Relaxed structures: Fm-3m Al(111) on Pnma TiSi(001)

7 cells of Al(111) on 2 of TiSi(001), with [12-3] along [010]; the film is strained by +0.9% and −2.5% in the plane and +0.9% along its normal. The learned potential PET-MAD placed the film on the substrate, for up to three pairs of terminations. DFT then relaxed up to 6 Å on each side of the interface, with the rest of the substrate held and the rest of the film rigid, and the same atoms of each slab alone.

The interface (Al42Si20Ti20), relaxed in r2SCAN+rVV10:
82
Lattice="-7.2539 0 0 -3.6269 -6.4998 0 0 0 38.4" pbc="T T F"
Si -8.162 -6.284 6.857
Si -4.535 -6.284 6.857
Ti -6.35 -4.592 6.955
Ti -2.723 -4.592 6.955
Si -8.163 -2.946 7.782
Si -4.536 -2.946 7.782
Ti -6.349 -1.117 8.017
Ti -2.722 -1.117 8.017
Ti -8.162 -5.337 9.305
Ti -4.535 -5.337 9.305
Si -6.348 -3.519 9.34
Si -2.721 -3.519 9.34
Si -6.348 -0.286 10.416
Si -2.721 -0.286 10.416
Ti -8.161 -2.097 10.465
Ti -4.534 -2.097 10.465
Si -8.161 -6.214 11.835
Si -4.534 -6.214 11.835
Ti -6.347 -4.393 11.752
Ti -2.72 -4.393 11.752
Si -8.161 -2.964 12.885
Si -4.534 -2.964 12.885
Ti -6.348 -1.154 12.954
Ti -2.721 -1.155 12.952
Ti -8.159 -5.351 14.23
Ti -4.539 -5.352 14.228
Si -2.723 -3.532 14.343
Si -6.35 -3.534 14.353
Si -6.345 -0.283 15.336
Si -2.725 -0.295 15.338
Ti -8.16 -2.108 15.493
Ti -4.54 -2.112 15.5
Si -8.152 -6.205 16.731
Si -4.544 -6.203 16.714
Ti -6.354 -4.369 16.794
Ti -2.72 -4.367 16.761
Ti -6.353 -1.137 17.888
Si -8.194 -2.95 17.951
Si -4.518 -2.951 17.967
Ti -2.712 -1.075 17.982
Al -8.573 -5.357 19.049
Al -4.152 -5.342 19.007
Al -6.391 -3.515 19.726
Al -2.743 -3.149 19.887
Al -7.913 -1.295 20.109
Al -4.816 -1.312 20.12
Al -6.35 -6.093 20.309
Al -3.339 -5.33 21.756
Al -8.487 -3.463 22.198
Al -8.063 -6.227 22.387
Al -5.896 -4.396 22.358
Al -3.845 -2.584 22.355
Al -6.43 -1.635 22.404
Al -1.748 -0.712 22.499
Al -4.894 -5.675 24.679
Al -7.485 -4.747 24.679
Al -2.822 -3.818 24.679
Al -5.412 -2.89 24.679
Al -8.003 -1.961 24.679
Al -3.34 -1.033 24.679
Al -5.931 -0.104 24.679
Al -6.449 -5.985 26.996
Al -9.04 -5.056 26.996
Al -4.376 -4.128 26.996
Al -6.967 -3.199 26.996
Al -2.304 -2.271 26.996
Al -4.894 -1.342 26.996
Al -0.231 -0.414 26.996
Al -8.021 -6.306 29.306
Al -3.358 -5.377 29.306
Al -5.949 -4.449 29.306
Al -8.539 -3.52 29.306
Al -3.876 -2.592 29.306
Al -6.467 -1.663 29.306
Al -1.803 -0.735 29.306
Al -4.927 -5.7 31.638
Al -7.517 -4.772 31.638
Al -2.854 -3.843 31.638
Al -5.445 -2.915 31.638
Al -8.036 -1.986 31.638
Al -3.372 -1.058 31.638
Al -5.963 -0.129 31.638

The strained slab of Fm-3m Al(111) alone (Al42), relaxed in r2SCAN+rVV10:
42
Lattice="-7.2539 0 0 -3.6269 -6.4998 0 0 0 25.6" pbc="T T F"
Al -6.434 -5.957 7.001
Al -9.024 -5.028 7.001
Al -4.361 -4.1 7.001
Al -6.952 -3.171 7.001
Al -2.288 -2.243 7.001
Al -4.879 -1.314 7.001
Al -0.216 -0.385 7.001
Al -8.002 -6.27 9.331
Al -3.339 -5.341 9.331
Al -5.93 -4.413 9.331
Al -8.521 -3.484 9.331
Al -3.857 -2.555 9.331
Al -6.448 -1.627 9.331
Al -1.785 -0.698 9.331
Al -4.919 -5.661 11.64
Al -7.51 -4.733 11.64
Al -2.847 -3.804 11.64
Al -5.437 -2.876 11.64
Al -8.028 -1.947 11.64
Al -3.365 -1.018 11.64
Al -5.956 -0.09 11.64
Al -6.474 -5.971 13.958
Al -9.064 -5.042 13.958
Al -4.401 -4.114 13.958
Al -6.992 -3.185 13.958
Al -2.329 -2.256 13.958
Al -4.919 -1.328 13.958
Al -0.256 -0.399 13.958
Al -8.046 -6.292 16.268
Al -3.383 -5.363 16.268
Al -5.973 -4.434 16.268
Al -8.564 -3.506 16.268
Al -3.901 -2.577 16.268
Al -6.492 -1.649 16.268
Al -1.828 -0.72 16.268
Al -4.952 -5.686 18.599
Al -7.542 -4.758 18.599
Al -2.879 -3.829 18.599
Al -5.47 -2.901 18.599
Al -8.06 -1.972 18.599
Al -3.397 -1.044 18.599
Al -5.988 -0.115 18.599
